Relaxed crystal structures

Na2EuO3 (Cmmm), relaxed in r2SCAN:
{"group": "Cmmm", "cell": {"a": 4.627, "b": 10.736, "c": 3.517}, "sites": [["Na", "4i", 0, 0.1541, 0], ["Eu", "2c", 0.5, 0, 0.5], ["O", "2d", 0, 0, 0.5], ["O", "4i", 0, 0.3698, 0]]}

Na2PtO3 (C2/m), relaxed in r2SCAN:
{"group": "C2/m", "cell": {"a": 5.434, "b": 9.409, "c": 5.56, "beta": 109.26}, "sites": [["Pt", "4g", 0.5, 0.1669, 0], ["Na", "2a", 0, 0, 0], ["Na", "2d", 0.5, 0, 0.5], ["Na", "4h", 0.5, 0.3407, 0.5], ["O", "8j", 0.7492, 0.1805, 0.7909], ["O", "4i", 0.7107, 0, 0.2093]]}

Li2PbO3 (C2/m), relaxed in r2SCAN:
{"group": "C2/m", "cell": {"a": 5.476, "b": 9.491, "c": 5.315, "beta": 109.81}, "sites": [["Pb", "4g", 0.5, 0.1672, 0], ["Li", "2a", 0, 0, 0], ["Li", "2d", 0.5, 0, 0.5], ["Li", "4h", 0.5, 0.3471, 0.5], ["O", "8j", 0.7489, 0.1698, 0.7567], ["O", "4i", 0.7388, 0, 0.2489]]}

Li2ReO3 (C2/m), relaxed in r2SCAN:
{"group": "C2/m", "cell": {"a": 4.676, "b": 8.812, "c": 5.237, "beta": 107.11}, "sites": [["Re", "4g", 0.5, 0.1818, 0], ["Li", "2a", 0, 0, 0], ["Li", "2d", 0.5, 0, 0.5], ["Li", "4h", 0.5, 0.3457, 0.5], ["O", "8j", 0.751, 0.163, 0.7446], ["O", "4i", 0.7279, 0, 0.2137]]}

Li2OsO3 (C2/m), relaxed in r2SCAN:
{"group": "C2/m", "cell": {"a": 4.662, "b": 8.942, "c": 5.155, "beta": 106.75}, "sites": [["Os", "4g", 0.5, 0.1777, 0], ["Li", "2a", 0, 0, 0], ["Li", "2d", 0.5, 0, 0.5], ["Li", "4h", 0.5, 0.3448, 0.5], ["O", "8j", 0.7474, 0.1603, 0.747], ["O", "4i", 0.7279, 0, 0.2138]]}

Li2ReO3 (C2/m), relaxed in r2SCAN:
{"group": "C2/m", "cell": {"a": 14.862, "b": 2.74, "c": 6.09, "beta": 123.59}, "sites": [["Re", "4i", 0.3276, 0, 0.0103], ["Li", "2a", 0, 0, 0], ["Li", "2c", 0, 0, 0.5], ["Li", "4i", 0.3528, 0, 0.5573], ["O", "4i", 0.1673, 0, 0.2285], ["O", "4i", 0.8385, 0, 0.2865], ["O", "4i", 0.4813, 0, 0.2244]]}

Li2PtO3 (C2/m), no spin, relaxed in r2SCAN:
{"group": "C2/m", "cell": {"a": 15.414, "b": 3.048, "c": 5.967, "beta": 126.67}, "sites": [["Pt", "4i", 0.3371, 0, -0.0007], ["Li", "2a", 0, 0, 0], ["Li", "2c", 0, 0, 0.5], ["Li", "4i", 0.3522, 0, 0.546], ["O", "4i", 0.1711, 0, 0.234], ["O", "4i", 0.8327, 0, 0.2235], ["O", "4i", 0.4959, 0, 0.2407]]}

Li2OsO3 (C2/m), relaxed in r2SCAN:
{"group": "C2/m", "cell": {"a": 14.372, "b": 3.049, "c": 5.828, "beta": 123.24}, "sites": [["Os", "4i", 0.3266, 0, 0.0124], ["Li", "2a", 0, 0, 0], ["Li", "2c", 0, 0, 0.5], ["Li", "4i", 0.3487, 0, 0.555], ["O", "4i", 0.1716, 0, 0.2152], ["O", "4i", 0.8396, 0, 0.2773], ["O", "4i", 0.4838, 0, 0.2261]]}
